Relaxed structures: P-42m AgIn5Se8(001) on I-42m Cu2ZnGeSe4(001)

2 cells of AgIn5Se8(001) on 2 of Cu2ZnGeSe4(001), with [100] along [100]; the film is strained by −4.3% and −4.3% in the plane and +5.1% along its normal. The learned potential PET-MAD placed the film on the substrate, for up to three pairs of terminations. DFT then relaxed up to 6 Å on each side of the interface, with the rest of the substrate held and the rest of the film rigid, and the same atoms of each slab alone.

The interface (4 Ag, 16 Cu, 8 Ge, 20 In, 64 Se and 8 Zn atoms), relaxed in r2SCAN+rVV10:
120
Lattice="5.5615 0 0 0 11.123 0 0 0 57.6" pbc="T T F"
Cu 2.776 0.016 6.513
Cu 2.776 5.577 6.513
Se 4.402 1.509 6.702
Se 1.171 4.062 6.702
Se 4.402 7.07 6.702
Se 1.171 9.623 6.702
Zn 2.779 2.779 8.114
Zn 2.779 8.341 8.114
Ge 5.56 5.56 8.174
Ge 5.56 11.121 8.174
Se 1.375 1.36 9.612
Se 4.185 4.201 9.612
Se 1.375 6.921 9.612
Se 4.185 9.762 9.612
Cu 2.781 0 10.954
Cu 0 2.781 10.954
Cu 2.781 5.561 10.954
Cu 0 8.342 10.954
Se 4.144 1.417 12.298
Se 1.417 4.144 12.298
Se 4.144 6.979 12.298
Se 1.417 9.706 12.298
Zn 0 0 13.738
Ge 2.781 2.781 13.738
Zn 0 5.561 13.738
Ge 2.781 8.342 13.738
Se 1.417 1.417 15.177
Se 4.144 4.144 15.177
Se 1.417 6.979 15.177
Se 4.144 9.706 15.177
Cu 2.781 0 16.521
Cu 0 2.781 16.521
Cu 2.781 5.561 16.521
Cu 0 8.342 16.521
Se 4.198 1.363 17.866
Se 1.363 4.198 17.866
Se 4.198 6.925 17.866
Se 1.363 9.759 17.866
Ge 0 0 19.306
Zn 2.781 2.781 19.306
Ge 0 5.561 19.306
Zn 2.781 8.342 19.306
Se 1.363 1.363 20.745
Se 4.198 4.198 20.745
Se 1.363 6.925 20.745
Se 4.198 9.759 20.745
Cu 2.781 0 22.082
Cu 0.005 2.785 22.098
Cu 2.781 5.562 22.095
Cu 5.557 8.339 22.098
Se 4.12 1.433 23.427
Se 1.409 4.16 23.441
Se 4.15 6.968 23.441
Se 1.439 9.695 23.428
Zn 5.561 0.004 24.816
Ge 2.812 2.843 24.883
Zn 5.561 5.564 24.937
Ge 2.747 8.285 24.883
Se 1.332 1.508 26.242
Se 4.227 9.622 26.24
Se 4.019 4.266 26.363
Se 1.539 6.864 26.363
Cu 0.043 3.009 27.564
Cu 5.517 8.123 27.562
Ag 2.78 0.003 27.764
Se 1.486 4.308 28.989
Se 4.072 6.829 28.99
Se 4.353 1.561 29.136
Se 1.204 9.573 29.137
In 2.735 2.851 30.648
In 0 5.569 30.625
In 2.825 8.288 30.649
In 0 0.008 30.756
Se 1.594 1.262 32.422
Se 4.031 4.348 32.404
Se 1.53 6.791 32.404
Se 3.967 9.877 32.422
In 5.56 2.788 33.814
In 5.56 8.35 33.814
Se 4 1.229 35.19
Se 1.559 4.35 35.189
Se 4 6.79 35.19
Se 1.559 9.911 35.189
In 0 0.009 36.935
In 2.78 2.791 36.934
In 0 5.57 36.935
In 2.78 8.353 36.934
Se 1.238 1.552 38.522
Se 4.326 4.023 38.521
Se 1.238 7.114 38.522
Se 4.326 9.585 38.521
Ag 2.783 0.007 39.975
Ag 2.783 5.569 39.975
Se 4.326 1.556 41.424
Se 1.233 4.023 41.423
Se 4.326 7.118 41.424
Se 1.233 9.584 41.423
In 0 0.008 43.009
In 2.78 2.79 43.011
In 0 5.57 43.009
In 2.78 8.352 43.011
Se 1.549 1.238 44.753
Se 4.011 4.341 44.755
Se 1.549 6.799 44.753
Se 4.011 9.903 44.755
In 5.56 2.788 46.148
In 5.56 8.35 46.148
Se 4.029 1.216 47.511
Se 1.584 4.331 47.536
Se 3.974 6.814 47.541
Se 1.521 9.931 47.512
In 0.003 5.575 49.24
In 5.56 0.015 49.321
In 2.779 2.705 49.274
In 2.786 8.447 49.274
Se 4.51 3.856 50.849
Se 1.048 7.301 50.846
Se 1.406 1.392 50.895
Se 4.144 9.772 50.898
Ag 2.778 5.579 51.068

The strained slab of P-42m AgIn5Se8(001) alone (4 Ag, 20 In and 32 Se atoms), relaxed in r2SCAN+rVV10:
56
Lattice="5.5615 0 0 0 11.123 0 0 0 35.84" pbc="T T F"
Ag 2.774 0.009 6.828
Se 1.409 4.194 6.997
Se 4.146 6.937 6.998
Se 4.506 1.727 7.052
Se 1.051 9.408 7.053
In 2.773 2.882 8.624
In 0.001 5.569 8.572
In 2.787 8.26 8.624
In 5.558 0.008 8.658
Se 1.582 1.253 10.357
Se 4.039 4.366 10.384
Se 1.522 6.775 10.384
Se 3.973 9.89 10.358
In 5.558 2.79 11.759
In 5.558 8.351 11.759
Se 3.998 1.23 13.134
Se 1.557 4.351 13.133
Se 3.998 6.792 13.134
Se 1.557 9.913 13.133
In 5.559 0.01 14.88
In 2.777 2.793 14.878
In 5.559 5.572 14.88
In 2.777 8.354 14.878
Se 1.236 1.554 16.466
Se 4.324 4.024 16.465
Se 1.236 7.115 16.466
Se 4.324 9.586 16.465
Ag 2.781 0.009 17.919
Ag 2.781 5.57 17.919
Se 4.324 1.558 19.369
Se 1.231 4.024 19.367
Se 4.324 7.119 19.369
Se 1.231 9.586 19.367
In 5.559 0.01 20.953
In 2.777 2.792 20.956
In 5.559 5.571 20.953
In 2.777 8.353 20.956
Se 1.546 1.239 22.697
Se 4.009 4.343 22.699
Se 1.546 6.801 22.697
Se 4.009 9.904 22.699
In 5.558 2.79 24.092
In 5.558 8.351 24.092
Se 4.027 1.218 25.455
Se 1.582 4.332 25.481
Se 3.972 6.816 25.485
Se 1.519 9.933 25.456
In 2.776 2.707 27.218
In 0.001 5.576 27.185
In 2.784 8.449 27.218
In 5.558 0.016 27.265
Se 1.403 1.394 28.839
Se 4.507 3.857 28.794
Se 1.046 7.302 28.79
Se 4.142 9.774 28.842
Ag 2.776 5.58 29.012
